Relaxed point defects in SiGaSeAs (R3m)

Each is one defect in a periodic cell, named by the atoms that it adds and removes. Nearby atoms may have rearranged, and its site needn't be the most stable one. Unless it was free, the lattice is the bulk crystal's, which may come from another functional.

Se in place of one Si atom (As12Ga12Se13Si11, charge -4), loosely relaxed in r2SCAN+rVV10:
48
Lattice="-7.4068 2.1382 -7.978 -1.8517 -7.4836 -7.978 -9.2585 1.0691 7.978" pbc="T T T"
Se -9.11 -5.206 -15.156
Ga -9.23 -5.322 -12.933
Se -11.253 -4.234 -12.091
Se -7.276 -4.166 -12.005
As -3.92 -6.314 -9.45
As -7.423 -0.239 -9.426
As -12.953 -3.25 -8.99
As -9.286 -3.249 -9.028
As -5.462 -3.175 -8.965
Si -3.713 -4.486 -8.061
Si -7.366 -4.265 -8.052
Si -9.13 -1.048 -8.128
Si -5.723 -1.007 -8.07
Si -11.1 -4.343 -7.964
Si -14.939 -4.181 -8.039
Ga -3.685 -4.457 -5.666
Ga -7.409 -4.271 -5.656
Ga -12.953 -1.053 -5.671
Ga -9.161 -1.003 -5.706
Ga -5.668 -0.994 -5.675
Ga -11.132 -4.313 -5.604
Ga -14.997 -4.194 -5.62
Se -7.374 -6.422 -4.489
Se -12.984 -3.19 -4.497
Se -9.271 -3.171 -4.508
Se -5.533 -3.2 -4.537
Se -1.879 -3.246 -4.511
Se -14.792 0.003 -4.46
Se -11.07 0.024 -4.545
Se -3.77 0.025 -4.497
Se -7.431 -0.156 -4.162
As -8.858 -5.111 -1.503
As -3.683 -2.132 -1.074
As -11.116 -2.215 -0.984
As -7.434 -2.108 -1.01
As -9.32 1.024 -1.042
As -13.026 1.101 -1.007
As -5.584 1.054 -1.041
Si -3.596 0.085 -0.15
Si -9.212 -3.351 -0.052
Si -5.553 -3.212 -0.061
Si -11.189 -0.042 -0.001
Si -7.445 0.038 0.03
Ga -3.579 0.062 2.282
Ga -9.264 -3.349 2.373
Ga -11.138 0.01 2.374
Ga -7.439 0.023 2.394
Se -9.291 1.061 3.619

Se in place of one Si atom (As12Ga12Se13Si11, charge -6), loosely relaxed in r2SCAN+rVV10:
48
Lattice="-7.4068 2.1382 -7.978 -1.8517 -7.4836 -7.978 -9.2585 1.0691 7.978" pbc="T T T"
Se -11.337 -4.272 -12.049
Se -7.033 -4.092 -11.904
As -4.011 -6.356 -9.311
As -9.303 -3.198 -9.048
As -5.543 -3.118 -8.982
As -7.427 0.013 -9.044
As -12.966 -3.232 -8.921
Si -3.802 -4.385 -7.98
Si -14.904 -4.181 -7.951
Si -7.434 -4.204 -7.978
Si -9.279 -1.035 -7.991
Si -11.069 -4.306 -7.935
Si -5.632 -1.024 -7.887
Ga -8.475 1.732 -7.595
Se -18.162 -3.06 -6.665
Ga -10.412 1.952 -5.887
Ga -3.387 -4.74 -5.644
Ga -11.009 -4.278 -5.567
Ga -7.309 -4.288 -5.572
Ga -12.909 -0.994 -5.617
Ga -9.134 -1.015 -5.604
Ga -14.978 -4.151 -5.52
Ga -5.659 -1.053 -5.51
Ga -16.477 -1.147 -5.412
Se -7.33 -6.421 -4.519
Se -12.885 -3.18 -4.518
Se -5.445 -3.216 -4.506
Se -11.041 0.019 -4.473
Se -7.408 0.115 -4.456
Se -9.185 -3.194 -4.421
Se -1.804 -3.247 -4.424
Se -3.731 0.034 -4.438
Se -14.662 0.154 -4.367
As -8.743 -5.083 -1.468
As -3.786 -2.112 -1.081
As -5.805 1.179 -1.111
As -7.522 -2.111 -0.975
As -9.366 1.046 -1.017
As -11.127 -2.224 -0.918
As -13.005 1.095 -0.94
Si -3.907 0.122 -0.126
Si -5.644 -3.165 -0.02
Si -7.51 0.037 0.045
Si -9.339 -3.489 0.138
Si -11.185 -0.054 0.071
Ga -11.139 -0.02 2.447
Ga -7.365 0.138 2.415
Se -9.294 1.078 3.626

Se in place of one Si atom (As12Ga12Se13Si11, charge +1, atomic moments summing to 0.5 μB), loosely relaxed in r2SCAN+rVV10:
48
Lattice="-7.4068 2.1382 -7.978 -1.8517 -7.4836 -7.978 -9.2585 1.0691 7.978" pbc="T T T"
Se -9.252 -5.343 -15.897
Ga -9.213 -5.357 -13.35
Se -11.126 -4.267 -12.405
Se -7.349 -4.236 -12.36
As -3.882 -6.305 -9.174
As -12.954 -3.199 -9.07
As -9.27 -3.22 -9.066
As -5.575 -3.188 -9.088
As -7.393 -0.134 -9.101
Si -14.77 -4.295 -7.968
Si -11.114 -4.292 -7.988
Si -7.41 -4.279 -7.996
Si -9.28 -1.094 -7.975
Si -5.538 -1.085 -7.969
Ga -14.785 -4.283 -5.574
Ga -11.105 -4.284 -5.592
Ga -7.403 -4.276 -5.599
Ga -3.712 -4.265 -5.612
Ga -12.966 -1.066 -5.594
Ga -9.272 -1.084 -5.58
Ga -5.537 -1.093 -5.575
Se -7.406 -6.412 -4.423
Se -12.945 -3.202 -4.409
Se -9.253 -3.217 -4.41
Se -5.55 -3.223 -4.402
Se -1.855 -3.208 -4.437
Se -7.401 -0.05 -4.383
Se -14.811 0.014 -4.415
Se -11.11 0.006 -4.419
Se -3.696 -0.006 -4.41
As -9.148 -5.303 -1.117
As -11.119 -2.139 -1.108
As -7.395 -2.129 -1.1
As -3.699 -2.132 -1.093
As -12.971 1.07 -1.093
As -9.272 1.071 -1.103
As -5.597 1.079 -1.105
Si -12.986 -3.182 -0.031
Si -9.253 -3.18 -0.016
Si -5.55 -3.206 -0.015
Si -11.117 -0.007 -0.031
Si -7.433 0.006 -0.016
Si -3.75 0.009 -0.029
Ga -9.248 -3.181 2.378
Ga -11.105 0.005 2.368
Ga -7.416 0.009 2.38
Ga -3.72 -0.007 2.369
Se -9.263 1.068 3.567

Se in place of one Si atom (As12Ga12Se13Si11, charge -1, atomic moments summing to 0.5 μB), loosely relaxed in r2SCAN+rVV10:
48
Lattice="-7.4068 2.1382 -7.978 -1.8517 -7.4836 -7.978 -9.2585 1.0691 7.978" pbc="T T T"
Ga -9.313 -5.18 -13.317
Se -7.341 -4.197 -12.277
Se -11.223 -4.209 -12.205
As -7.364 -0.437 -9.437
As -9.29 -3.283 -9.068
As -12.94 -3.217 -9.052
As -3.742 -6.38 -9.013
As -5.475 -3.249 -9.048
Si -9.168 -1.113 -8.108
Si -11.111 -4.337 -7.982
Si -7.383 -4.27 -8.023
Si -14.833 -4.24 -8.021
Si -3.673 -4.319 -7.9
Se -7.674 1.919 -7.708
Ga -9.197 -1.022 -5.698
Ga -5.596 -1.018 -5.675
Ga -11.113 -4.28 -5.601
Ga -14.841 -4.233 -5.615
Ga -7.402 -4.248 -5.623
Ga -12.94 -1.054 -5.627
Ga -3.728 -4.272 -5.522
Se -9.259 -3.163 -4.472
Se -11.066 -0.002 -4.472
Se -3.729 0.025 -4.465
Se -7.421 -6.377 -4.417
Se -12.962 -3.193 -4.436
Se -1.856 -3.175 -4.413
Se -5.583 -3.131 -4.427
Se -14.766 0.026 -4.424
Se -7.405 0.032 -4.4
As -9.156 -5.267 -1.186
As -7.394 -2.121 -1.074
As -3.671 -2.124 -1.078
As -9.273 1.034 -1.076
As -12.963 1.074 -1.07
As -5.563 1.072 -1.084
As -11.11 -2.182 -1.023
Si -14.861 -0.027 -0.108
Si -9.217 -3.236 -0.001
Si -5.531 -3.207 -0.038
Si -11.127 -0.025 -0.015
Si -7.404 0.011 -0.005
Si -3.723 0.005 0.005
Ga -9.241 -3.183 2.405
Ga -11.12 0.022 2.37
Ga -7.411 0.027 2.384
Ga -3.696 0.034 2.407
Se -9.27 1.078 3.574

Se in place of one Si atom (As12Ga12Se13Si11, charge -3, atomic moments summing to 0.5 μB), relaxed in r2SCAN+rVV10:
48
Lattice="-7.4068 2.1382 -7.978 -1.8517 -7.4836 -7.978 -9.2585 1.0691 7.978" pbc="T T T"
Se -8.773 -5.426 -15.351
Ga -9.247 -5.407 -13.12
Se -11.209 -4.258 -12.254
Se -7.342 -4.203 -12.133
As -3.859 -6.354 -9.33
As -7.438 -0.087 -9.177
As -12.929 -3.231 -9.01
As -9.259 -3.223 -9.022
As -5.509 -3.179 -9.014
Si -3.723 -4.426 -8.078
Si -11.087 -4.308 -7.962
Si -7.372 -4.266 -8.014
Si -14.915 -4.173 -8.045
Si -9.226 -1.057 -8.028
Si -5.658 -1.045 -8
Ga -3.717 -4.369 -5.677
Ga -12.979 -1.074 -5.65
Ga -11.139 -4.312 -5.593
Ga -7.417 -4.273 -5.614
Ga -14.953 -4.208 -5.639
Ga -9.239 -1.046 -5.622
Ga -5.642 -1.038 -5.615
Se -7.399 -6.429 -4.458
Se -12.991 -3.204 -4.465
Se -9.289 -3.197 -4.455
Se -5.539 -3.221 -4.466
Se -1.869 -3.241 -4.51
Se -14.836 -0.003 -4.467
Se -11.123 0.022 -4.489
Se -3.758 0.026 -4.482
Se -7.446 -0.161 -4.187
As -8.785 -5.066 -1.544
As -3.705 -2.124 -1.074
As -9.311 1.058 -1.056
As -11.122 -2.18 -1.037
As -7.415 -2.068 -1.034
As -13.028 1.103 -1.005
As -5.598 1.076 -1.049
Si -9.205 -3.306 -0.107
Si -5.566 -3.209 -0.055
Si -3.637 0.082 -0.125
Si -11.175 -0.025 -0.016
Si -7.451 0.065 0.027
Ga -9.27 -3.32 2.32
Ga -3.667 0.03 2.287
Ga -11.139 0.008 2.365
Ga -7.458 0.027 2.396
Se -9.305 1.058 3.619

Se in place of one As atom (As11Ga12Se13Si12, charge -1), loosely relaxed in r2SCAN+rVV10:
48
Lattice="-7.4068 2.1382 -7.978 -1.8517 -7.4836 -7.978 -9.2585 1.0691 7.978" pbc="T T T"
Ga -9.3 -5.312 -13.569
Se -11.153 -4.243 -12.402
Se -7.471 -4.228 -12.376
As -3.746 -6.4 -9.078
As -12.986 -3.219 -9.055
As -9.204 -3.191 -9.113
As -5.543 -3.157 -9.052
As -7.388 0.045 -9.043
Si -11.103 -4.264 -8.056
Si -1.903 -7.433 -7.992
Si -7.401 -4.268 -8.024
Si -12.965 -1.111 -7.958
Si -9.246 -1.076 -8.016
Si -13.793 -4.86 -7.498
Ga -11.252 -4.297 -5.683
Ga -7.449 -4.264 -5.632
Ga -3.71 -4.242 -5.616
Ga -12.982 -1.079 -5.564
Ga -9.285 -1.09 -5.619
Ga -5.56 -1.041 -5.571
Ga -14.855 -4.25 -5.513
Se -9.304 -3.224 -4.468
Se -1.886 -3.139 -4.459
Se -7.442 -6.402 -4.444
Se -5.589 -3.206 -4.449
Se -14.844 0.021 -4.432
Se -11.117 0.021 -4.43
Se -7.448 0.017 -4.44
Se -12.95 -3.169 -4.33
Se -3.742 -0.016 -4.324
As -11.095 -2.181 -1.138
As -7.407 -2.186 -1.077
As -3.729 -2.153 -1.071
As -12.953 1.104 -1.083
As -9.25 1.057 -1.117
As -5.566 1.059 -1.106
Se -9.295 -5.346 -0.926
Si -11.127 -0.017 -0.075
Si -12.952 -3.194 -0.038
Si -9.304 -3.214 -0.023
Si -14.784 0.041 0.013
Si -7.419 -0.025 -0.044
Si -3.728 -0.01 -0.022
Ga -7.437 0.008 2.348
Ga -11.17 0.138 2.303
Ga -9.311 -3.171 2.377
Ga -3.734 0.016 2.372
Se -9.277 1.082 3.52

Se in place of one As atom (As11Ga12Se13Si12, charge -3), loosely relaxed in r2SCAN+rVV10:
48
Lattice="-7.4068 2.1382 -7.978 -1.8517 -7.4836 -7.978 -9.2585 1.0691 7.978" pbc="T T T"
Ga -9.217 -5.332 -13.513
Se -7.321 -4.244 -12.447
Se -11.109 -4.249 -12.313
As -3.639 -6.43 -9.063
As -9.256 -3.255 -9.128
As -12.912 -3.18 -9.085
As -5.493 -3.168 -9.035
As -7.403 0.074 -9.046
Si -7.396 -4.26 -8.055
Si -9.247 -1.082 -8.065
Si -14.695 -4.295 -7.989
Si -11.12 -4.273 -8
Si -8.474 1.535 -7.494
Ga -7.418 -4.295 -5.656
Ga -9.23 -1.011 -5.674
Ga -14.712 -4.318 -5.614
Ga -11.121 -4.286 -5.618
Ga -3.672 -4.307 -5.605
Ga -12.959 -1.06 -5.612
Ga -5.542 -1.054 -5.599
Se -7.364 -6.42 -4.475
Se -9.241 -3.216 -4.455
Se -5.547 -3.219 -4.471
Se -12.92 -3.181 -4.392
Se -1.842 -3.185 -4.41
Se -14.783 0.032 -4.402
Se -11.093 -0.005 -4.445
Se -7.379 -0.049 -4.362
Se -3.68 -0.004 -4.378
As -5.621 1.115 -1.157
As -11.051 -2.109 -1.061
As -7.381 -2.11 -1.085
As -3.72 -2.133 -1.119
As -12.947 1.099 -1.09
As -9.291 1.08 -1.071
Se -9.183 -5.297 -0.796
Si -3.728 0.044 -0.096
Si -12.904 -3.233 -0.021
Si -5.553 -3.196 -0.023
Si -9.222 -3.131 -0.002
Si -11.147 0.017 -0.001
Si -7.423 0.021 -0.041
Si -14.817 0.058 -0.011
Ga -7.392 0.011 2.35
Ga -3.577 -0.04 2.279
Ga -9.239 -3.144 2.375
Ga -11.101 0.027 2.378
Se -9.229 1.073 3.576

Se in place of one As atom (As11Ga12Se13Si12, charge -2, atomic moments summing to 0.4 μB), loosely relaxed in r2SCAN+rVV10:
48
Lattice="-7.4068 2.1382 -7.978 -1.8517 -7.4836 -7.978 -9.2585 1.0691 7.978" pbc="T T T"
Ga -9.224 -5.33 -13.505
Se -7.334 -4.246 -12.419
Se -11.11 -4.243 -12.311
As -3.666 -6.42 -9.061
As -9.267 -3.259 -9.116
As -12.932 -3.194 -9.08
As -5.508 -3.177 -9.038
As -7.404 0.045 -9.041
Si -9.254 -1.084 -8.061
Si -14.736 -4.275 -7.988
Si -11.113 -4.295 -8.013
Si -7.403 -4.269 -8.045
Si -8.459 1.543 -7.501
Ga -9.215 -0.989 -5.676
Ga -14.738 -4.287 -5.602
Ga -11.078 -4.268 -5.622
Ga -7.401 -4.279 -5.645
Ga -3.677 -4.293 -5.585
Ga -12.937 -1.058 -5.619
Ga -5.54 -1.049 -5.585
Se -7.349 -6.411 -4.48
Se -9.227 -3.192 -4.457
Se -11.082 0.006 -4.452
Se -12.908 -3.186 -4.416
Se -5.544 -3.205 -4.45
Se -1.826 -3.187 -4.417
Se -14.766 0.036 -4.419
Se -7.376 -0.04 -4.353
Se -3.671 0.008 -4.396
As -11.075 -2.142 -1.064
As -7.393 -2.111 -1.098
As -3.724 -2.139 -1.119
As -12.961 1.098 -1.079
As -9.303 1.056 -1.087
As -5.624 1.105 -1.148
Se -9.206 -5.304 -0.838
Si -3.727 0.031 -0.097
Si -12.929 -3.232 -0.001
Si -9.217 -3.151 -0.004
Si -5.557 -3.202 -0.034
Si -14.818 0.04 0
Si -11.146 -0.008 -0.005
Si -7.429 0.022 -0.042
Ga -3.561 -0.032 2.278
Ga -9.219 -3.159 2.383
Ga -11.085 0.025 2.379
Ga -7.373 0.028 2.352
Se -9.218 1.087 3.562

Si in place of one Ga atom (As32Ga31Se32Si33, charge +1), relaxed in r2SCAN+rVV10:
128
Lattice="-14.8136 0 0 -7.4068 -12.829 0 -7.4068 -4.2763 15.9559" pbc="T T T"
Si -22.219 -12.83 0.03
Ga -18.476 -12.869 2.354
Ga -11.155 -12.87 2.357
Si -22.222 -12.828 2.412
Ga -14.815 -12.831 2.383
Ga -20.384 -9.562 2.354
Ga -16.669 -9.622 2.373
Ga -12.968 -9.62 2.375
Ga -9.251 -9.56 2.357
Ga -18.524 -6.41 2.383
Ga -14.817 -6.417 2.374
Ga -11.108 -6.41 2.385
Ga -7.408 -6.399 2.376
Ga -16.725 -3.222 2.356
Ga -12.907 -3.226 2.356
Ga -9.249 -3.211 2.375
Ga -5.567 -3.211 2.376
Se -20.432 -11.794 3.477
Se -9.198 -11.793 3.478
Se -14.815 -2.064 3.48
Se -16.682 -11.756 3.566
Se -12.948 -11.755 3.567
Se -18.524 -8.564 3.565
Se -14.819 -8.553 3.558
Se -11.111 -8.564 3.569
Se -7.409 -8.54 3.572
Se -16.657 -5.332 3.566
Se -12.975 -5.334 3.567
Se -9.257 -5.341 3.563
Se -5.559 -5.341 3.564
Se -11.104 -2.141 3.573
Se -7.408 -2.138 3.562
Se -3.713 -2.141 3.577
As -24.069 -13.897 6.892
As -20.372 -13.897 6.893
As -16.666 -13.902 6.891
As -12.962 -13.901 6.891
As -22.221 -10.696 6.892
As -18.523 -10.695 6.89
As -14.814 -10.694 6.89
As -11.106 -10.695 6.889
As -20.371 -7.484 6.891
As -16.667 -7.484 6.89
As -12.961 -7.484 6.89
As -9.257 -7.484 6.891
As -18.519 -4.276 6.891
As -14.815 -4.271 6.889
As -11.109 -4.276 6.891
As -7.408 -4.277 6.888
Si -20.369 -11.761 7.968
Si -16.666 -11.762 7.961
Si -12.96 -11.762 7.961
Si -9.256 -11.761 7.968
Si -18.518 -8.553 7.961
Si -14.813 -8.553 7.96
Si -11.107 -8.554 7.961
Si -7.406 -8.555 7.963
Si -16.665 -5.344 7.96
Si -12.96 -5.344 7.96
Si -9.257 -5.345 7.963
Si -5.556 -5.345 7.963
Si -14.812 -2.136 7.968
Si -11.111 -2.138 7.964
Si -7.406 -2.14 7.963
Si -3.7 -2.137 7.963
Ga -25.924 -14.966 10.359
Ga -22.22 -14.967 10.363
Ga -18.517 -14.967 10.359
Ga -14.814 -14.968 10.359
Ga -24.072 -11.759 10.364
Ga -20.369 -11.759 10.364
Ga -16.667 -11.759 10.358
Ga -12.961 -11.759 10.358
Ga -22.221 -8.552 10.358
Ga -18.518 -8.554 10.358
Ga -14.814 -8.552 10.356
Ga -11.11 -8.554 10.358
Ga -20.371 -5.344 10.359
Ga -16.664 -5.344 10.358
Ga -12.963 -5.344 10.358
Ga -9.258 -5.344 10.358
Se -24.073 -13.897 11.536
Se -20.367 -13.898 11.536
Se -16.665 -13.897 11.535
Se -12.962 -13.898 11.534
Se -22.22 -10.688 11.536
Se -18.516 -10.689 11.536
Se -14.814 -10.689 11.532
Se -11.111 -10.689 11.536
Se -20.37 -7.482 11.534
Se -16.665 -7.482 11.531
Se -12.962 -7.482 11.531
Se -9.258 -7.482 11.534
Se -18.517 -4.275 11.534
Se -14.813 -4.276 11.536
Se -11.11 -4.275 11.534
Se -7.407 -4.275 11.537
As -14.818 -12.823 14.836
As -18.512 -6.421 14.837
As -11.117 -6.417 14.84
As -27.788 -16.041 14.913
As -24.074 -16.034 14.852
As -20.369 -16.032 14.855
As -16.654 -16.042 14.914
As -25.922 -12.83 14.852
As -22.223 -12.831 14.86
As -18.524 -12.829 14.854
As -24.069 -9.626 14.853
As -20.373 -9.627 14.853
As -16.671 -9.626 14.868
As -12.958 -9.626 14.869
As -22.221 -6.404 14.913
As -14.814 -6.408 14.869
Si -22.22 -17.095 15.938
Si -24.073 -13.899 15.934
Si -20.37 -13.897 15.937
Si -16.664 -13.875 15.926
Si -12.967 -13.874 15.924
Si -25.916 -10.694 15.938
Si -22.22 -10.693 15.936
Si -18.524 -10.694 15.94
Si -14.814 -10.693 15.934
Si -20.348 -7.493 15.925
Si -16.665 -7.483 15.934
Si -12.96 -7.483 15.934
Si -9.279 -7.491 15.925
Si -18.502 -4.293 15.923
Si -11.124 -4.289 15.926

Se in place of one As atom (As31Ga32Se33Si32, charge +1), relaxed in r2SCAN+rVV10:
128
Lattice="-14.8136 0 0 -7.4068 -12.829 0 -7.4068 -4.2763 15.9559" pbc="T T T"
Si -16.744 -9.67 0.035
Si -12.879 -9.673 0.034
Si -11.102 -6.412 0
Si -3.715 -6.409 0.001
Si -14.815 -6.318 0.034
Si -7.406 -0.015 0
Ga -22.221 -12.827 2.379
Ga -18.523 -12.83 2.38
Ga -14.815 -12.839 2.395
Ga -11.106 -12.829 2.382
Ga -20.374 -9.624 2.379
Ga -16.668 -9.622 2.435
Ga -12.96 -9.623 2.434
Ga -9.256 -9.624 2.38
Ga -18.527 -6.41 2.395
Ga -14.813 -6.411 2.434
Ga -11.104 -6.411 2.394
Ga -7.41 -6.413 2.386
Ga -16.665 -3.201 2.382
Ga -12.965 -3.201 2.379
Ga -9.26 -3.209 2.386
Ga -5.557 -3.208 2.387
Se -20.369 -11.757 3.556
Se -16.667 -11.767 3.568
Se -12.962 -11.767 3.568
Se -9.258 -11.758 3.558
Se -14.813 -8.55 3.585
Se -7.408 -8.554 3.558
Se -18.526 -8.548 3.568
Se -11.103 -8.549 3.569
Se -16.673 -5.339 3.567
Se -12.955 -5.337 3.568
Se -9.259 -5.344 3.57
Se -5.561 -5.343 3.57
Se -14.815 -2.135 3.557
Se -11.113 -2.136 3.557
Se -7.409 -2.142 3.57
Se -3.702 -2.135 3.559
As -24.074 -13.901 6.886
As -20.368 -13.901 6.886
As -16.665 -13.902 6.891
As -12.963 -13.902 6.89
As -22.221 -10.692 6.886
As -18.517 -10.693 6.888
As -14.814 -10.694 6.892
As -11.112 -10.692 6.888
As -20.37 -7.485 6.891
As -16.667 -7.485 6.892
As -12.962 -7.486 6.891
As -9.258 -7.485 6.89
As -18.519 -4.279 6.891
As -14.814 -4.28 6.888
As -11.109 -4.279 6.89
As -7.408 -4.279 6.89
Si -20.368 -11.762 7.958
Si -16.666 -11.763 7.963
Si -12.96 -11.763 7.963
Si -9.258 -11.762 7.957
Si -18.517 -8.555 7.963
Si -14.813 -8.555 7.964
Si -11.108 -8.555 7.963
Si -7.406 -8.556 7.964
Si -16.665 -5.346 7.963
Si -12.961 -5.346 7.963
Si -9.257 -5.347 7.965
Si -5.555 -5.347 7.965
Si -14.813 -2.14 7.957
Si -11.11 -2.14 7.964
Si -7.406 -2.141 7.965
Si -3.702 -2.14 7.963
Ga -25.924 -14.967 10.36
Ga -22.221 -14.97 10.352
Ga -18.52 -14.967 10.361
Ga -14.815 -14.966 10.361
Ga -24.074 -11.761 10.353
Ga -20.368 -11.761 10.353
Ga -16.666 -11.759 10.358
Ga -12.963 -11.759 10.359
Ga -22.222 -8.557 10.361
Ga -18.516 -8.555 10.359
Ga -14.815 -8.554 10.359
Ga -11.113 -8.555 10.358
Ga -20.368 -5.348 10.362
Ga -16.665 -5.348 10.359
Ga -12.964 -5.347 10.358
Ga -9.261 -5.347 10.362
Se -24.066 -13.896 11.535
Se -20.375 -13.895 11.537
Se -16.669 -13.895 11.537
Se -12.96 -13.896 11.537
Se -22.221 -10.699 11.537
Se -18.52 -10.693 11.537
Se -14.814 -10.691 11.538
Se -11.108 -10.693 11.536
Se -20.368 -7.488 11.537
Se -16.665 -7.484 11.538
Se -12.963 -7.484 11.537
Se -9.259 -7.487 11.537
Se -18.515 -4.275 11.537
Se -14.814 -4.274 11.536
Se -11.114 -4.275 11.537
Se -7.407 -4.276 11.536
As -27.776 -16.037 14.856
As -24.06 -16.042 14.859
As -20.38 -16.044 14.857
As -16.665 -16.037 14.857
As -25.921 -12.818 14.859
As -18.521 -12.82 14.857
As -14.815 -12.827 14.86
As -24.083 -9.628 14.859
As -20.361 -9.63 14.857
As -16.666 -9.623 14.866
As -12.967 -9.622 14.866
As -22.221 -6.414 14.857
As -18.515 -6.418 14.86
As -14.816 -6.421 14.866
As -11.116 -6.418 14.861
Se -22.219 -12.828 15.036
Si -16.662 -13.906 15.938
Si -12.964 -13.905 15.938
Si -14.815 -10.693 15.947
Si -20.373 -7.477 15.938
Si -16.667 -7.486 15.947
Si -12.962 -7.485 15.948
Si -9.254 -7.475 15.94
Si -18.524 -4.276 15.938
Si -11.101 -4.277 15.94
Si -7.406 -4.276 15.937

Ga in place of one Si atom (As32Ga33Se32Si31, charge -1), relaxed in r2SCAN+rVV10:
128
Lattice="-14.8136 0 0 -7.4068 -12.829 0 -7.4068 -4.2763 15.9559" pbc="T T T"
Si -14.814 -12.826 0.002
Si -18.513 -6.419 0.002
Si -11.118 -6.42 -0.001
Ga -22.222 -12.83 2.369
Ga -18.549 -12.813 2.371
Ga -14.815 -12.833 2.391
Ga -11.083 -12.813 2.371
Ga -20.372 -9.656 2.369
Ga -9.256 -9.656 2.37
Ga -16.67 -9.624 2.382
Ga -12.957 -9.625 2.38
Ga -18.522 -6.413 2.391
Ga -14.814 -6.409 2.38
Ga -11.11 -6.415 2.389
Ga -7.409 -6.422 2.384
Ga -16.638 -3.19 2.371
Ga -12.991 -3.189 2.37
Ga -9.266 -3.205 2.383
Ga -5.556 -3.207 2.383
Se -7.406 -8.562 3.546
Se -11.119 -2.132 3.545
Se -3.7 -2.135 3.54
Se -20.365 -11.755 3.604
Se -16.672 -11.765 3.553
Se -12.958 -11.765 3.553
Se -9.264 -11.756 3.604
Se -18.527 -8.555 3.553
Se -14.812 -8.552 3.551
Se -11.102 -8.556 3.553
Se -16.668 -5.337 3.553
Se -12.961 -5.336 3.553
Se -9.255 -5.342 3.564
Se -5.563 -5.343 3.566
Se -14.813 -2.143 3.604
Se -7.41 -2.144 3.566
As -24.077 -13.903 6.899
As -20.37 -13.902 6.898
As -16.668 -13.901 6.899
As -12.965 -13.902 6.898
As -22.223 -10.693 6.898
As -18.519 -10.693 6.895
As -14.817 -10.694 6.894
As -11.115 -10.695 6.895
As -20.371 -7.487 6.899
As -16.669 -7.487 6.895
As -12.966 -7.487 6.895
As -9.261 -7.487 6.9
As -18.52 -4.28 6.898
As -14.818 -4.281 6.896
As -11.113 -4.28 6.9
As -7.41 -4.28 6.904
Si -20.369 -11.762 7.973
Si -16.667 -11.76 7.973
Si -12.965 -11.761 7.973
Si -9.261 -11.762 7.972
Si -18.517 -8.556 7.973
Si -14.816 -8.556 7.971
Si -11.114 -8.556 7.972
Si -7.408 -8.555 7.977
Si -16.667 -5.349 7.973
Si -12.965 -5.349 7.973
Si -9.261 -5.348 7.978
Si -5.556 -5.349 7.977
Si -14.815 -2.142 7.972
Si -11.111 -2.14 7.976
Si -7.409 -2.139 7.977
Si -3.707 -2.142 7.976
Ga -25.928 -14.969 10.372
Ga -22.224 -14.969 10.368
Ga -18.52 -14.968 10.372
Ga -14.816 -14.969 10.373
Ga -24.076 -11.761 10.368
Ga -20.372 -11.761 10.368
Ga -16.669 -11.762 10.367
Ga -12.965 -11.761 10.367
Ga -22.223 -8.554 10.373
Ga -18.522 -8.553 10.367
Ga -14.817 -8.554 10.367
Ga -11.112 -8.553 10.366
Ga -20.373 -5.345 10.373
Ga -16.669 -5.346 10.367
Ga -12.964 -5.346 10.367
Ga -9.261 -5.346 10.374
Se -24.074 -13.898 11.545
Se -20.374 -13.898 11.545
Se -16.668 -13.895 11.544
Se -12.964 -13.894 11.545
Se -22.224 -10.693 11.545
Se -18.52 -10.691 11.543
Se -14.817 -10.691 11.543
Se -11.114 -10.69 11.543
Se -20.369 -7.484 11.546
Se -16.668 -7.485 11.543
Se -12.965 -7.484 11.542
Se -9.264 -7.486 11.546
Se -18.517 -4.278 11.546
Se -14.816 -4.277 11.543
Se -11.116 -4.277 11.546
Se -7.41 -4.276 11.551
As -27.727 -16.01 14.816
As -16.722 -16.01 14.811
As -22.225 -6.479 14.81
As -24.057 -16.041 14.887
As -20.387 -16.044 14.884
As -25.919 -12.815 14.885
As -22.219 -12.827 14.873
As -18.519 -12.817 14.886
As -14.813 -12.842 14.893
As -24.089 -9.634 14.883
As -20.358 -9.63 14.885
As -16.674 -9.629 14.884
As -12.957 -9.627 14.882
As -18.526 -6.41 14.893
As -14.815 -6.411 14.882
As -11.103 -6.412 14.891
Si -25.935 -17.074 15.926
Si -18.508 -17.076 15.926
Si -27.752 -13.926 15.925
Si -24.067 -13.895 15.942
Si -20.368 -13.899 15.94
Si -16.682 -13.93 15.925
Si -22.22 -10.688 15.94
Si -14.813 -10.697 15.946
Si -24.041 -7.492 15.926
Si -20.403 -7.484 15.925
Si -16.669 -7.484 15.946
Si -12.958 -7.483 15.945
Ga -7.411 -4.28 15.914
